Relaxed structures: Tl(0001) on YVO4(100) (zircon structure)

The metal film is strained to fit the substrate, and the learned potential PET-MAD placed it. DFT then relaxed the substrate's upper half and the film's two nearest planes, with the rest of the film rigid.

The strained film alone (52 Tl atoms), relaxed in r2SCAN+rVV10:
52
Lattice="6.2718 7.1046 0 -12.5436 7.1046 0 0 0 31.7648" pbc="T T F"
Tl -8.668 5.478 17.643
Tl 1.467 7.125 17.638
Tl -3.359 3.286 17.687
Tl 0.026 3.844 17.652
Tl 3.41 4.415 17.697
Tl -5.292 6.015 17.677
Tl -1.909 6.553 17.699
Tl 4.861 7.675 17.687
Tl -10.576 8.229 17.674
Tl -7.212 8.766 17.66
Tl -3.844 9.29 17.657
Tl -0.472 9.839 17.682
Tl -5.758 12.037 17.686
Tl -0.047 1.819 20.425
Tl -5.368 3.995 20.427
Tl -1.989 4.529 20.433
Tl 1.384 5.093 20.411
Tl 4.783 5.637 20.44
Tl -10.667 6.185 20.418
Tl -7.304 6.722 20.409
Tl -3.922 7.27 20.426
Tl -0.538 7.824 20.426
Tl 2.83 8.35 20.417
Tl -9.217 9.465 20.426
Tl -5.844 9.995 20.416
Tl -2.481 10.554 20.416
Tl -3.483 3.314 23.075
Tl -0.105 3.861 23.075
Tl 3.272 4.407 23.075
Tl -8.789 5.5 23.075
Tl -5.412 6.047 23.075
Tl -2.035 6.593 23.075
Tl 1.342 7.14 23.075
Tl 4.719 7.686 23.075
Tl -10.719 8.233 23.075
Tl -7.342 8.779 23.075
Tl -3.965 9.326 23.075
Tl -0.588 9.872 23.075
Tl -5.895 12.058 23.075
Tl 0.055 1.857 25.833
Tl -5.252 4.043 25.833
Tl -1.874 4.589 25.833
Tl 1.503 5.136 25.833
Tl 4.88 5.682 25.833
Tl -10.558 6.229 25.833
Tl -7.181 6.775 25.833
Tl -3.804 7.322 25.833
Tl -0.427 7.868 25.833
Tl 2.95 8.415 25.833
Tl -9.111 9.508 25.833
Tl -5.734 10.054 25.833
Tl -2.357 10.601 25.833

The substrate's slab alone (72 O, 18 V and 18 Y atoms), relaxed in r2SCAN+rVV10:
108
Lattice="6.2718 7.1046 0 -12.5436 7.1046 0 0 0 31.7648" pbc="T T F"
O -2.737 3.553 5.5
O -8.239 7.109 5.5
O -1.967 7.109 5.5
O 4.305 7.109 5.5
O -9.009 10.658 5.5
O -2.737 10.658 5.5
O -0.437 2.253 6.631
O -6.71 4.854 6.63
O -0.438 4.854 6.63
O -4.264 5.805 6.63
O 2.008 5.805 6.63
O -10.537 8.405 6.636
O -4.265 8.405 6.636
O 2.007 8.405 6.636
O -6.709 9.358 6.631
O -0.437 9.358 6.631
O -6.71 11.959 6.63
O -4.264 12.909 6.63
V -1.582 3.554 6.689
V -9.393 7.105 6.69
V -3.121 7.105 6.69
V 3.151 7.105 6.69
V -7.853 10.659 6.689
V -1.582 10.659 6.689
Y -4.665 3.552 6.821
Y 1.607 3.552 6.821
Y -6.311 7.105 6.82
Y -0.039 7.105 6.82
Y 6.233 7.105 6.82
Y -4.665 10.657 6.821
O -2.638 3.553 8.068
O -8.335 7.101 8.069
O -2.063 7.101 8.069
O 4.208 7.101 8.069
O -8.91 10.658 8.068
O -2.638 10.658 8.068
O -5.176 3.552 9.008
O 1.096 3.552 9.008
O -12.072 7.104 9.008
O -5.8 7.104 9.008
O 0.472 7.104 9.008
O -5.176 10.657 9.008
O -1.09 2.241 10.316
V -6.272 3.552 10.316
Y -3.136 3.552 10.316
V 0 3.552 10.316
Y 3.136 3.552 10.316
O -7.362 4.863 10.316
O -1.09 4.863 10.316
O -9.886 5.794 10.316
O -3.614 5.794 10.316
O 2.658 5.794 10.316
V -10.976 7.105 10.316
Y -7.84 7.105 10.316
V -4.704 7.105 10.316
Y -1.568 7.105 10.316
V 1.568 7.105 10.316
Y 4.704 7.105 10.316
O -9.886 8.416 10.316
O -3.614 8.416 10.316
O 2.658 8.416 10.316
O -7.362 9.346 10.316
O -1.09 9.346 10.316
V -6.272 10.657 10.316
Y -3.136 10.657 10.316
O -7.362 11.968 10.316
O -5.174 3.552 11.625
O 1.098 3.552 11.625
O -12.075 7.105 11.624
O -5.803 7.105 11.624
O 0.469 7.105 11.624
O -5.174 10.656 11.625
O -2.637 3.554 12.564
O -8.339 7.101 12.563
O -2.067 7.101 12.563
O 4.204 7.101 12.563
O -8.909 10.658 12.564
O -2.637 10.658 12.564
Y -4.667 3.552 13.813
Y 1.605 3.552 13.813
Y -6.313 7.104 13.813
Y -0.041 7.104 13.813
Y 6.231 7.104 13.813
Y -4.667 10.656 13.813
V -1.584 3.553 13.945
V -9.395 7.104 13.942
V -3.123 7.104 13.942
V 3.149 7.104 13.942
V -7.856 10.657 13.945
V -1.584 10.657 13.945
O -0.441 2.252 14.004
O -6.714 4.854 14.004
O -0.442 4.854 14.004
O -4.267 5.805 14
O 2.005 5.805 14
O -10.539 8.405 13.994
O -4.267 8.405 13.994
O 2.005 8.405 13.994
O -6.712 9.357 14.004
O -0.441 9.357 14.004
O -6.714 11.958 14.004
O -4.267 12.91 14
O -2.743 3.551 15.131
O -8.241 7.107 15.132
O -1.969 7.107 15.132
O 4.303 7.107 15.132
O -9.015 10.655 15.131
O -2.743 10.655 15.131

The strained film alone (52 Tl atoms), relaxed in r2SCAN+rVV10:
52
Lattice="6.2718 7.1046 0 -12.5436 7.1046 0 0 0 31.7648" pbc="T T F"
Tl -3.405 3.321 17.514
Tl -0.028 3.868 17.514
Tl 3.349 4.414 17.514
Tl -8.712 5.507 17.514
Tl -5.335 6.054 17.514
Tl -1.958 6.6 17.514
Tl 1.419 7.147 17.514
Tl 4.796 7.693 17.514
Tl -10.642 8.24 17.514
Tl -7.265 8.786 17.514
Tl -3.888 9.333 17.514
Tl -0.511 9.879 17.514
Tl -5.817 12.065 17.514
Tl -0.09 1.812 20.254
Tl -5.397 3.998 20.254
Tl -2.02 4.544 20.254
Tl 1.357 5.091 20.254
Tl 4.734 5.637 20.254
Tl -10.704 6.184 20.254
Tl -7.327 6.73 20.254
Tl -3.95 7.277 20.254
Tl -0.572 7.823 20.254
Tl 2.805 8.37 20.254
Tl -9.256 9.463 20.254
Tl -5.879 10.009 20.254
Tl -2.502 10.556 20.254
Tl -3.476 3.305 22.888
Tl -0.099 3.852 22.888
Tl 3.278 4.398 22.888
Tl -8.783 5.491 22.888
Tl -5.406 6.038 22.888
Tl -2.029 6.584 22.888
Tl 1.349 7.131 22.888
Tl 4.726 7.677 22.888
Tl -10.713 8.224 22.888
Tl -7.335 8.77 22.888
Tl -3.958 9.317 22.888
Tl -0.581 9.863 22.888
Tl -5.888 12.049 22.888
Tl 0.062 1.848 25.646
Tl -5.245 4.034 25.646
Tl -1.868 4.58 25.646
Tl 1.509 5.127 25.646
Tl 4.886 5.674 25.646
Tl -10.552 6.22 25.646
Tl -7.175 6.767 25.646
Tl -3.798 7.313 25.646
Tl -0.42 7.86 25.646
Tl 2.957 8.406 25.646
Tl -9.104 9.499 25.646
Tl -5.727 10.046 25.646
Tl -2.35 10.592 25.646
